Relaxed structures from a DFT study of P at the coincidence interface of Ru(0001) with O-terminated α-quartz SiO2(0001)

They can include metastable forms and reference structures, such as a clean host or a free molecule. Learned potentials proposed many of the starting structures, and made any amorphous part.

A periodic cell (O48PRu91Si20), relaxed in r2SCAN with the first 25 atoms held:
160
Lattice="9.4652 2.342 0 -6.7608 7.0261 0 0.3336 -0.0335 25.4261" pbc="T T T"
Si 2.09 1.326 21.896
Si 6.592 3.058 21.914
Si 3.557 6.033 21.892
Si -1.089 5.077 21.99
O 6.552 4.449 22.728
O 3.452 4.636 22.679
O 1.813 2.608 22.83
O -4.709 7.048 22.891
O 6.249 1.89 23.028
O -1.665 6.231 23.013
O 3.222 7.204 22.991
O -0.812 3.856 23.058
Ru -3.401 7.061 24.588
Ru -0.599 7.055 24.646
Ru 7.449 2.318 24.739
Ru -0.624 2.4 24.715
Ru 2.076 2.408 24.726
Ru 4.856 2.367 24.683
Ru -1.95 4.682 24.677
Ru 0.694 4.678 24.705
Ru 3.458 4.68 24.659
Ru 6.185 4.686 24.655
Ru 2.101 7.044 24.679
Ru -5.979 7.071 24.673
Ru 4.692 7.06 24.674
Ru 1.768 0.836 1.282
Ru -2.314 3.182 1.296
Ru 0.406 3.18 1.319
Ru 3.119 3.184 1.299
Ru 5.811 3.207 1.31
Ru 8.527 3.179 1.29
Ru -3.656 5.542 1.257
Ru -0.956 5.544 1.28
Ru 1.756 5.522 1.273
Ru 4.466 5.528 1.274
Ru -2.296 7.863 1.273
Ru 0.405 7.867 1.322
Ru 3.092 7.875 1.304
Ru -0.943 2.41 3.434
Ru 1.773 2.412 3.421
Ru 4.465 2.411 3.417
Ru 7.178 2.422 3.432
Ru -2.305 4.758 3.407
Ru 0.418 4.76 3.414
Ru 3.118 4.755 3.429
Ru 5.809 4.764 3.421
Ru -6.349 7.104 3.424
Ru -3.64 7.098 3.415
Ru -0.944 7.097 3.417
Ru 1.763 7.089 3.421
Ru 4.47 7.095 3.411
Ru -2.285 3.202 5.548
Ru -3.636 5.545 5.545
Ru 0.418 7.882 5.549
Ru 1.779 0.853 5.553
Ru 0.423 3.2 5.558
Ru 3.127 3.199 5.56
Ru 5.829 3.201 5.561
Ru 8.535 3.197 5.553
Ru -0.933 5.543 5.551
Ru 1.771 5.539 5.557
Ru 4.479 5.544 5.554
Ru -2.285 7.881 5.551
Ru 3.127 7.881 5.562
Ru 0.43 0.089 7.685
Ru -0.923 2.427 7.688
Ru 1.778 2.417 7.679
Ru 4.499 2.417 7.691
Ru 7.186 2.429 7.689
Ru -2.269 4.763 7.686
Ru 0.416 4.762 7.678
Ru 3.144 4.768 7.688
Ru 5.847 4.753 7.678
Ru -3.621 7.106 7.689
Ru -0.931 7.107 7.686
Ru 1.776 7.113 7.679
Ru 4.494 7.111 7.68
Ru 1.81 0.835 9.8
Ru -2.263 3.192 9.821
Ru 0.423 3.206 9.806
Ru 3.151 3.209 9.797
Ru 8.548 3.228 9.817
Ru 1.787 5.547 9.772
Ru -3.606 5.562 9.825
Ru -0.935 5.567 9.832
Ru 4.514 5.554 9.776
Ru -2.285 7.885 9.842
Ru 0.423 7.898 9.818
Ru 3.134 7.884 9.777
Ru 5.843 3.209 9.857
Ru 0.386 0.059 11.802
Ru 1.801 2.444 11.832
Ru 4.485 2.408 11.847
Ru 0.435 4.809 11.811
Ru 3.153 4.793 11.823
Ru 1.771 7.073 11.815
Ru 4.461 7.159 11.806
Ru -0.883 2.433 11.909
Ru 7.274 2.449 11.876
Ru -2.293 4.675 11.871
Ru 5.843 4.824 11.891
Ru -0.904 7.123 11.903
Ru -3.655 7.066 12.022
O 0.567 6.403 13.455
O -2.274 8.032 13.506
O -3.079 3.699 13.605
P 2.439 3.662 13.611
O -4.586 5.804 13.64
O 2.122 9.132 13.583
O -0.848 2.321 13.883
Si -0.331 0.996 14.64
O 3.583 3.246 14.612
Si -3.964 4.639 14.603
O 1.392 4.19 14.674
Si 4.439 1.887 14.878
Si 0.81 5.708 14.894
O 1.206 1.232 15.146
O 5.909 2.412 15.225
O 4.364 6.098 15.339
O -0.594 5.495 15.575
O -3.099 5.258 15.819
O 1.859 6.49 15.815
O 8.357 2.896 16
O 3.663 1.184 16.096
Si 2.079 1.23 16.506
Si 6.886 2.518 16.513
Si 3.261 6.042 16.506
Si -1.719 5.05 16.616
O -1.556 3.519 17.104
O 3.186 4.547 17.089
O 0.009 8.106 17.219
O -4.957 6.932 17.329
O 1.713 2.485 17.462
O 6.447 3.683 17.544
O 3.515 6.967 17.782
O -1.572 6.024 17.888
Si -2.233 2.577 18.238
Si 2.341 3.764 18.218
Si -0.823 7.366 18.386
Si -5.538 6.003 18.483
O 4.776 1.299 18.919
O 1.197 4.724 18.855
O 6.116 5.775 19.019
O 2.601 8.981 19.14
O -1.092 2.055 19.253
O 3.279 3.349 19.452
O 0.256 7.056 19.542
O -4.361 5.786 19.57
Si -0.419 0.862 20.111
Si 4.285 2.276 20.09
Si 1.134 5.812 20.067
Si -3.557 4.527 20.183
O 2.612 6.204 20.574
O 0.988 1.343 20.717
O 5.547 3.059 20.696
O -2.105 4.92 20.763
O 3.556 1.397 21.221
O 8.06 2.752 21.301
O 0.379 5.291 21.387
O 5.062 6.278 21.396

A periodic cell (O48PRu90Si20), relaxed in r2SCAN with the first 25 atoms held:
159
Lattice="9.4652 2.342 0 -6.7608 7.0261 0 0.3336 -0.0335 25.4261" pbc="T T T"
Si 2.09 1.326 21.896
Si 6.592 3.058 21.914
Si 3.557 6.033 21.892
Si -1.089 5.077 21.99
O 6.552 4.449 22.728
O 3.452 4.636 22.679
O 1.813 2.608 22.83
O -4.709 7.048 22.891
O 6.249 1.89 23.028
O -1.665 6.231 23.013
O 3.222 7.204 22.991
O -0.812 3.856 23.058
Ru -3.401 7.061 24.588
Ru -0.599 7.055 24.646
Ru 7.449 2.318 24.739
Ru -0.624 2.4 24.715
Ru 2.076 2.408 24.726
Ru 4.856 2.367 24.683
Ru -1.95 4.682 24.677
Ru 0.694 4.678 24.705
Ru 3.458 4.68 24.659
Ru 6.185 4.686 24.655
Ru 2.101 7.044 24.679
Ru -5.979 7.071 24.673
Ru 4.692 7.06 24.674
Ru 1.762 0.831 1.287
Ru -2.319 3.175 1.302
Ru 0.402 3.172 1.322
Ru 3.114 3.177 1.304
Ru 5.805 3.198 1.317
Ru 8.522 3.172 1.297
Ru -3.661 5.535 1.264
Ru -0.962 5.538 1.286
Ru 1.752 5.515 1.277
Ru 4.461 5.522 1.28
Ru -2.302 7.856 1.279
Ru 0.398 7.86 1.328
Ru 3.086 7.867 1.31
Ru -0.955 2.394 3.444
Ru 1.761 2.397 3.447
Ru 4.45 2.396 3.429
Ru 7.165 2.406 3.449
Ru -2.318 4.743 3.42
Ru 0.407 4.745 3.423
Ru 3.104 4.741 3.44
Ru 5.797 4.747 3.433
Ru -6.36 7.088 3.436
Ru -3.651 7.083 3.427
Ru -0.956 7.083 3.434
Ru 1.751 7.072 3.433
Ru 4.458 7.078 3.425
Ru 1.758 0.827 5.576
Ru -2.31 3.175 5.567
Ru 0.401 3.176 5.577
Ru 3.108 3.178 5.574
Ru 5.804 3.174 5.59
Ru 8.513 3.171 5.574
Ru -3.659 5.514 5.567
Ru -0.955 5.52 5.568
Ru 1.755 5.512 5.583
Ru 4.456 5.519 5.577
Ru 3.103 7.85 5.586
Ru -2.302 7.86 5.577
Ru 0.398 7.854 5.57
Ru -0.962 2.38 7.692
Ru 1.755 2.385 7.704
Ru 4.46 2.38 7.716
Ru 7.163 2.393 7.715
Ru -2.294 4.73 7.715
Ru 0.397 4.748 7.687
Ru 3.106 4.738 7.728
Ru 5.801 4.727 7.721
Ru -6.366 7.072 7.689
Ru -3.625 7.066 7.699
Ru -0.967 7.082 7.72
Ru 1.751 7.069 7.713
Ru 4.465 7.065 7.719
Ru 1.792 0.776 9.792
Ru -2.295 3.159 9.831
Ru 0.384 3.172 9.775
Ru 3.121 3.185 9.833
Ru 8.517 3.18 9.83
Ru 3.108 7.832 9.813
Ru 5.808 3.149 9.874
Ru -3.647 5.525 9.865
Ru -0.954 5.534 9.856
Ru 1.775 5.5 9.854
Ru 4.439 5.479 9.884
Ru -2.309 7.844 9.916
Ru 0.38 7.841 9.852
P 1.632 2.2 11.637
Ru 0.424 4.706 11.84
Ru -6.405 7.027 11.829
Ru -0.904 2.395 11.895
Ru 7.231 2.415 11.89
Ru 4.456 2.513 11.929
Ru -2.3 4.668 11.869
Ru 5.88 4.776 11.906
Ru 1.738 7.107 11.851
Ru 4.419 7.098 11.867
Ru -0.843 6.985 12.029
Ru 3.026 4.688 12.122
Ru -3.71 6.958 12.054
O -2.223 8.021 13.394
O 8.886 2.144 13.602
O -3.05 3.679 13.557
O 1.531 4.651 13.616
O 3.95 3.414 13.73
O -4.571 5.775 13.709
O 0.425 6.996 13.674
O -0.876 2.364 13.867
Si -0.353 1.052 14.632
Si 4.475 2.164 14.62
Si -3.752 4.692 14.619
Si 1.014 5.823 14.637
O 1.188 1.296 15.072
O 5.936 2.565 15.15
O -2.621 5.426 15.508
O 2.214 6.462 15.493
O -0.034 5.14 15.644
O 4.791 6.151 15.602
O 3.605 1.634 15.858
O 8.366 2.973 16.007
Si 2.091 1.377 16.398
Si 6.876 2.588 16.465
Si -1.397 5.012 16.484
Si 3.439 6.087 16.469
O -1.565 3.509 17.042
O 3.242 4.604 17.067
O 0.034 8.148 17.117
O -4.759 7.038 17.242
O 1.659 2.581 17.39
O 6.441 3.702 17.554
O -1.377 6.02 17.742
O 3.492 7.109 17.702
Si -2.248 2.623 18.213
Si 2.366 3.807 18.17
Si -0.739 7.385 18.309
Si -5.463 6.13 18.38
O 1.237 4.747 18.85
O 4.821 1.248 18.891
O 6.098 5.835 18.974
O 2.678 9.145 19.015
O -1.121 2.142 19.27
O 3.309 3.305 19.367
O -4.345 5.843 19.52
O 0.339 7.106 19.476
Si 4.299 2.24 20.046
Si 1.149 5.839 20.047
Si -0.424 0.926 20.078
Si -3.57 4.571 20.155
O 2.619 6.213 20.577
O 0.96 1.384 20.748
O 5.525 3.039 20.708
O -2.117 4.935 20.765
O 3.536 1.379 21.176
O 8.042 2.751 21.242
O 0.36 5.33 21.356
O 5.05 6.311 21.367

A periodic cell (O48PRu90Si20), relaxed in r2SCAN with the first 25 atoms held:
159
Lattice="9.4652 2.342 0 -6.7608 7.0261 0 0.3336 -0.0335 25.4261" pbc="T T T"
Si 2.09 1.326 21.896
Si 6.592 3.058 21.914
Si 3.557 6.033 21.892
Si -1.089 5.077 21.99
O 6.552 4.449 22.728
O 3.452 4.636 22.679
O 1.813 2.608 22.83
O -4.709 7.048 22.891
O 6.249 1.89 23.028
O -1.665 6.231 23.013
O 3.222 7.204 22.991
O -0.812 3.856 23.058
Ru -3.401 7.061 24.588
Ru -0.599 7.055 24.646
Ru 7.449 2.318 24.739
Ru -0.624 2.4 24.715
Ru 2.076 2.408 24.726
Ru 4.856 2.367 24.683
Ru -1.95 4.682 24.677
Ru 0.694 4.678 24.705
Ru 3.458 4.68 24.659
Ru 6.185 4.686 24.655
Ru 2.101 7.044 24.679
Ru -5.979 7.071 24.673
Ru 4.692 7.06 24.674
Ru 1.757 0.831 1.289
Ru -2.324 3.176 1.301
Ru 0.394 3.175 1.324
Ru 3.11 3.178 1.306
Ru 5.8 3.199 1.314
Ru 8.514 3.174 1.296
Ru -3.667 5.537 1.264
Ru -0.968 5.54 1.285
Ru 1.746 5.518 1.279
Ru 4.455 5.524 1.279
Ru -2.307 7.857 1.278
Ru 0.393 7.863 1.325
Ru 3.08 7.871 1.31
Ru -0.972 2.4 3.444
Ru 1.748 2.4 3.431
Ru 4.438 2.398 3.431
Ru -2.33 4.746 3.422
Ru 3.091 4.745 3.435
Ru 0.391 4.75 3.425
Ru 5.785 4.753 3.43
Ru -6.373 7.092 3.435
Ru -3.665 7.087 3.431
Ru -0.969 7.089 3.431
Ru 1.738 7.079 3.431
Ru 4.446 7.083 3.427
Ru 7.151 2.408 3.46
Ru 1.741 0.836 5.575
Ru -2.328 3.184 5.573
Ru 0.382 3.183 5.57
Ru 3.082 3.183 5.57
Ru 5.781 3.181 5.581
Ru 8.495 3.179 5.57
Ru -3.682 5.527 5.571
Ru -0.975 5.523 5.57
Ru 1.732 5.519 5.574
Ru 4.432 5.531 5.571
Ru -2.326 7.862 5.578
Ru 0.378 7.862 5.569
Ru 3.084 7.862 5.59
Ru -0.987 2.408 7.69
Ru 1.723 2.391 7.715
Ru 4.413 2.38 7.706
Ru 7.128 2.398 7.71
Ru -2.324 4.737 7.712
Ru 0.362 4.742 7.711
Ru 3.082 4.74 7.722
Ru 5.777 4.751 7.689
Ru -6.368 7.08 7.691
Ru -3.674 7.091 7.73
Ru -0.998 7.088 7.698
Ru 1.729 7.089 7.701
Ru 4.428 7.079 7.722
Ru -2.336 3.162 9.836
Ru 0.342 3.151 9.825
Ru 5.732 3.177 9.81
Ru 8.492 3.185 9.787
Ru 1.722 5.517 9.83
Ru 0.345 7.844 9.813
Ru 3.066 7.856 9.829
Ru 1.746 0.82 9.877
Ru 3.092 3.194 9.86
Ru -3.685 5.537 9.862
Ru 4.411 5.512 9.864
Ru -0.995 5.556 9.859
Ru -2.341 7.853 9.919
P 7.04 2.558 11.652
Ru 0.355 4.665 11.818
Ru -0.972 2.351 11.902
Ru 1.725 2.412 11.856
Ru -2.305 4.661 11.871
Ru 2.957 4.762 11.925
Ru 5.779 4.801 11.918
Ru -6.431 7.024 11.861
Ru 1.679 7.081 11.86
Ru 4.423 7.109 11.867
Ru 4.391 2.522 11.965
Ru -0.865 7.061 12.028
Ru -3.797 6.978 12.069
O -2.264 7.95 13.4
O -3.023 3.593 13.561
O 1.501 4.491 13.562
O -4.457 5.724 13.702
O 0.508 6.915 13.661
O 2.628 9.118 13.734
O 3.938 3.312 13.825
O -0.827 2.274 13.853
Si -3.65 4.649 14.628
Si 1.1 5.708 14.594
Si -0.181 1.048 14.676
Si 4.531 2.072 14.664
O 6.032 2.442 15.115
O 1.294 1.509 15.161
O -2.47 5.397 15.434
O 2.378 6.316 15.351
O 0.098 5.124 15.706
O 4.932 6.171 15.695
O 3.727 1.552 15.958
O 8.464 2.939 16.002
Si 6.962 2.566 16.434
Si 2.194 1.392 16.482
Si -1.301 5.017 16.488
Si 3.518 6.051 16.454
O -1.491 3.527 17.068
O 3.323 4.59 17.105
O -4.769 7.007 17.224
O 0.116 8.165 17.171
O 1.782 2.551 17.527
O 6.489 3.722 17.467
O -1.357 6.058 17.718
O 3.435 7.11 17.658
Si -2.218 2.617 18.191
Si 2.429 3.845 18.229
Si -0.735 7.418 18.317
Si -5.48 6.104 18.362
O 1.267 4.796 18.837
O 4.805 1.288 18.864
O 6.117 5.812 18.959
O 2.679 9.122 19.027
O -1.119 2.115 19.266
O 3.342 3.391 19.468
O -4.352 5.803 19.49
O 0.289 7.119 19.528
Si -0.419 0.91 20.084
Si 4.303 2.251 20.058
Si -3.565 4.547 20.14
Si 1.142 5.861 20.058
O 2.607 6.246 20.591
O 0.967 1.378 20.743
O 5.553 3.023 20.698
O -2.122 4.93 20.767
O 3.54 1.374 21.175
O 8.055 2.753 21.262
O 0.363 5.309 21.356
O 5.048 6.29 21.351

A periodic cell (O48PRu90Si20), relaxed in r2SCAN with the first 25 atoms held:
159
Lattice="9.4652 2.342 0 -6.7608 7.0261 0 0.3336 -0.0335 25.4261" pbc="T T T"
Si 2.09 1.326 21.896
Si 6.592 3.058 21.914
Si 3.557 6.033 21.892
Si -1.089 5.077 21.99
O 6.552 4.449 22.728
O 3.452 4.636 22.679
O 1.813 2.608 22.83
O -4.709 7.048 22.891
O 6.249 1.89 23.028
O -1.665 6.231 23.013
O 3.222 7.204 22.991
O -0.812 3.856 23.058
Ru -3.401 7.061 24.588
Ru -0.599 7.055 24.646
Ru 7.449 2.318 24.739
Ru -0.624 2.4 24.715
Ru 2.076 2.408 24.726
Ru 4.856 2.367 24.683
Ru -1.95 4.682 24.677
Ru 0.694 4.678 24.705
Ru 3.458 4.68 24.659
Ru 6.185 4.686 24.655
Ru 2.101 7.044 24.679
Ru -5.979 7.071 24.673
Ru 4.692 7.06 24.674
Ru 1.766 0.836 1.289
Ru -2.315 3.183 1.301
Ru 0.404 3.179 1.325
Ru 3.119 3.183 1.305
Ru 5.81 3.205 1.316
Ru 8.526 3.179 1.297
Ru -3.658 5.541 1.263
Ru -0.959 5.544 1.284
Ru 1.755 5.522 1.279
Ru 4.466 5.529 1.279
Ru -2.298 7.862 1.28
Ru 0.403 7.867 1.329
Ru 3.091 7.876 1.311
Ru -0.948 2.412 3.445
Ru 1.77 2.409 3.435
Ru 4.461 2.41 3.435
Ru 7.175 2.42 3.447
Ru -2.307 4.759 3.436
Ru 0.415 4.758 3.425
Ru 3.114 4.755 3.438
Ru 5.804 4.765 3.431
Ru -6.351 7.106 3.438
Ru -3.643 7.096 3.429
Ru -0.948 7.099 3.433
Ru 1.76 7.089 3.433
Ru 4.469 7.092 3.425
Ru 1.774 0.855 5.579
Ru -2.292 3.199 5.57
Ru 0.418 3.197 5.58
Ru 3.123 3.201 5.576
Ru 5.817 3.197 5.583
Ru 8.531 3.195 5.568
Ru -3.644 5.543 5.57
Ru -0.937 5.543 5.569
Ru 1.773 5.54 5.572
Ru 4.473 5.546 5.584
Ru -2.294 7.885 5.58
Ru 0.413 7.884 5.569
Ru 3.118 7.883 5.583
Ru 0.436 0.093 7.712
Ru -0.926 2.426 7.697
Ru 1.773 2.415 7.716
Ru 4.485 2.41 7.739
Ru 7.178 2.429 7.722
Ru -2.283 4.762 7.71
Ru 0.428 4.753 7.686
Ru 3.14 4.767 7.726
Ru 5.817 4.757 7.698
Ru -3.622 7.107 7.715
Ru -0.942 7.138 7.697
Ru 1.766 7.115 7.707
Ru 4.474 7.095 7.711
Ru -2.293 3.182 9.814
Ru 0.416 3.178 9.836
Ru 8.535 3.228 9.828
Ru -3.643 5.549 9.839
Ru 1.794 5.546 9.819
Ru -0.902 5.588 9.792
Ru 3.127 7.893 9.809
Ru 1.831 0.843 9.877
Ru 3.153 3.21 9.857
Ru 5.836 3.199 9.885
Ru 4.482 5.537 9.873
Ru -2.287 7.872 9.939
Ru 0.405 7.882 9.857
P -2.024 4.759 11.647
Ru 0.373 0.097 11.827
Ru 0.481 4.739 11.813
Ru 1.776 7.113 11.845
Ru 1.786 2.408 11.874
Ru 7.271 2.433 11.898
Ru -0.923 2.456 11.911
Ru 3.039 4.754 11.914
Ru 4.415 7.13 11.873
Ru 4.479 2.556 11.968
Ru 5.799 4.831 11.968
Ru -0.797 7.064 12.032
Ru -3.654 6.925 12.06
O -2.189 7.897 13.377
O 8.847 2.215 13.573
O 1.574 4.55 13.561
O -4.421 5.458 13.685
O 0.537 6.93 13.68
O 3.711 3.132 13.79
O -0.824 2.461 13.881
O 5.939 5.283 13.86
Si -0.372 1.104 14.624
Si 1.158 5.739 14.611
Si 4.428 1.981 14.655
Si -3.69 4.339 14.651
O 1.18 1.261 15.07
O 5.859 2.49 15.171
O -2.33 5.059 15.177
O 2.442 6.363 15.358
O 0.198 5.097 15.734
O 3.612 1.355 15.89
O 8.31 3.01 15.966
O 4.96 6.304 15.997
Si 2.075 1.235 16.411
Si -1.265 4.905 16.385
Si 6.839 2.592 16.454
Si 3.48 6.045 16.553
O -1.441 3.462 17.084
O 3.243 4.532 17.062
O 0.06 8.162 17.131
O -4.896 6.885 17.206
O 1.721 2.457 17.412
O 6.427 3.721 17.538
O -1.44 6.033 17.538
O 3.275 7.02 17.818
Si -2.232 2.618 18.215
Si 2.391 3.717 18.17
Si -0.759 7.32 18.236
Si -5.572 6.044 18.409
O 4.817 1.158 18.895
O 1.251 4.627 18.873
O 6.118 5.858 18.95
O 2.617 9.129 19.053
O -1.157 2.126 19.32
O 3.358 3.256 19.361
O 0.307 6.973 19.393
O -4.41 5.806 19.519
Si 4.326 2.178 20.041
Si 1.154 5.765 20.026
Si -0.433 0.922 20.111
Si -3.577 4.568 20.148
O 2.604 6.189 20.581
O 0.97 1.382 20.739
O 5.561 2.986 20.683
O -2.133 4.955 20.77
O 3.546 1.36 21.191
O 8.067 2.752 21.303
O 0.36 5.303 21.353
O 5.05 6.287 21.358

A periodic cell (O48PRu90Si20), relaxed in r2SCAN with the first 25 atoms held:
159
Lattice="9.4652 2.342 0 -6.7608 7.0261 0 0.3336 -0.0335 25.4261" pbc="T T T"
Si 2.09 1.326 21.896
Si 6.592 3.058 21.914
Si 3.557 6.033 21.892
Si -1.089 5.077 21.99
O 6.552 4.449 22.728
O 3.452 4.636 22.679
O 1.813 2.608 22.83
O -4.709 7.048 22.891
O 6.249 1.89 23.028
O -1.665 6.231 23.013
O 3.222 7.204 22.991
O -0.812 3.856 23.058
Ru -3.401 7.061 24.588
Ru -0.599 7.055 24.646
Ru 7.449 2.318 24.739
Ru -0.624 2.4 24.715
Ru 2.076 2.408 24.726
Ru 4.856 2.367 24.683
Ru -1.95 4.682 24.677
Ru 0.694 4.678 24.705
Ru 3.458 4.68 24.659
Ru 6.185 4.686 24.655
Ru 2.101 7.044 24.679
Ru -5.979 7.071 24.673
Ru 4.692 7.06 24.674
Ru 1.761 0.835 1.287
Ru -2.321 3.181 1.302
Ru 0.399 3.178 1.323
Ru 3.114 3.181 1.304
Ru 5.804 3.204 1.317
Ru 8.52 3.178 1.297
Ru -3.663 5.543 1.262
Ru -0.964 5.544 1.286
Ru 1.75 5.521 1.278
Ru 4.459 5.528 1.28
Ru -2.305 7.86 1.276
Ru 0.398 7.866 1.327
Ru 3.085 7.874 1.309
Ru -0.961 2.409 3.442
Ru 1.76 2.409 3.43
Ru 4.449 2.408 3.432
Ru 7.161 2.417 3.445
Ru -2.319 4.758 3.416
Ru 0.402 4.759 3.427
Ru 3.102 4.753 3.436
Ru 5.793 4.76 3.431
Ru -6.363 7.101 3.436
Ru -3.655 7.095 3.438
Ru -0.96 7.097 3.431
Ru 1.746 7.087 3.435
Ru 4.456 7.093 3.423
Ru 1.752 0.853 5.575
Ru -2.311 3.194 5.562
Ru 0.392 3.2 5.566
Ru 3.109 3.197 5.571
Ru 5.799 3.197 5.586
Ru 8.505 3.194 5.562
Ru -3.663 5.537 5.566
Ru -0.958 5.542 5.574
Ru 1.748 5.535 5.575
Ru 4.45 5.538 5.568
Ru -2.309 7.88 5.575
Ru 0.392 7.874 5.572
Ru 3.099 7.875 5.58
Ru 0.384 0.07 7.683
Ru -0.962 2.419 7.702
Ru 1.753 2.439 7.673
Ru 4.453 2.414 7.732
Ru 7.148 2.42 7.708
Ru -2.287 4.756 7.691
Ru 0.381 4.769 7.712
Ru 3.115 4.754 7.722
Ru 5.798 4.757 7.721
Ru -3.653 7.105 7.713
Ru -0.97 7.103 7.723
Ru 1.746 7.111 7.717
Ru 4.438 7.091 7.692
Ru 1.732 0.878 9.766
Ru -2.308 3.201 9.837
Ru 0.39 3.19 9.817
Ru 8.506 3.215 9.818
Ru -3.657 5.507 9.789
Ru 1.774 5.537 9.832
Ru 3.12 7.878 9.824
Ru 3.126 3.209 9.863
Ru 5.798 3.185 9.889
Ru 4.445 5.54 9.868
Ru -0.967 5.575 9.88
Ru -2.308 7.872 9.921
Ru 0.371 7.875 9.86
P -3.884 7.031 11.612
Ru 0.352 0.072 11.83
Ru 0.446 4.72 11.813
Ru 1.716 7.118 11.844
Ru 1.742 2.417 11.863
Ru 7.276 2.444 11.894
Ru -0.921 2.454 11.88
Ru -2.308 4.685 11.911
Ru 3.058 4.744 11.947
Ru 5.818 4.831 11.913
Ru 4.452 7.184 11.916
Ru 4.483 2.561 11.986
Ru -0.803 7.073 12.055
O -1.952 8.127 13.44
O 8.805 2.215 13.577
O -3.019 3.529 13.592
O 1.523 4.505 13.569
O 0.579 6.925 13.659
O -0.698 2.44 13.842
O 3.898 3.358 13.788
O 4.499 7.571 13.881
Si -0.3 1.085 14.62
Si 1.075 5.69 14.613
Si 4.563 2.179 14.679
Si -3.833 4.429 14.691
O 1.271 1.21 15.022
O 5.961 2.721 15.244
O -2.701 5.326 15.448
O 2.311 6.212 15.49
O -0.079 5.128 15.573
O 4.931 5.854 15.825
O 3.677 1.564 15.879
O 8.421 3.049 16.009
Si 2.149 1.301 16.375
Si -1.44 5.011 16.42
Si 6.947 2.638 16.511
Si 3.493 5.932 16.548
O -1.55 3.531 17.058
O 0.088 8.168 17.096
O 3.27 4.498 17.226
O -4.736 6.964 17.217
O 1.659 2.494 17.365
O -1.405 6.071 17.635
O 6.537 3.683 17.665
O 3.461 7.072 17.683
Si 2.321 3.687 18.234
Si -2.201 2.657 18.253
Si -0.712 7.382 18.26
Si -5.483 6.095 18.355
O 4.87 1.234 18.907
O 1.188 4.636 18.896
O 6.115 5.844 18.995
O 2.671 9.163 18.975
O -1.06 2.208 19.311
O 0.367 7.041 19.409
O 3.218 3.168 19.453
O -4.384 5.826 19.522
Si 1.151 5.789 20.039
Si -0.414 0.931 20.065
Si 4.306 2.177 20.081
Si -3.576 4.582 20.166
O 2.626 6.171 20.563
O 0.975 1.356 20.744
O 5.5 3.035 20.731
O -2.12 4.958 20.766
O 3.563 1.309 21.22
O 8.032 2.753 21.215
O 0.361 5.35 21.373
O 5.054 6.32 21.386
